Relaxed point defects in Zr5Si3 (P63/mcm)

Each is one defect in a periodic cell, named by the atoms that it adds and removes. Nearby atoms may have rearranged, and its site needn't be the most stable one. Unless it was free, the lattice is the bulk crystal's, which may come from another functional.

One interstitial He atom (HeSi6Zr10), relaxed in r2SCAN with the lattice free:
17
Lattice="0.0003 0.0001 -5.6144 -4.0134 -6.9507 0.0004 -4.0131 6.9505 0.0001" pbc="T T T"
Zr -4.046 -2.257 -5.613
Zr -4.046 2.377 -5.613
Zr -5.075 -5.11 -4.212
Si -2.49 -4.196 -4.212
Si -6.504 -2.635 -4.211
Zr -1.061 -1.721 -4.213
Zr -6.002 0.06 -4.213
Si -3.144 0.06 -4.211
Zr -4.046 -2.257 -2.811
Zr -4.046 2.377 -2.811
He -4.047 -6.89 -1.41
Zr -2.979 -5.042 -1.404
Si -5.589 -4.219 -1.404
Si -1.576 -2.611 -1.405
Zr -6.992 -1.789 -1.404
Si -4.974 0.06 -1.405
Zr -2.168 0.06 -1.403
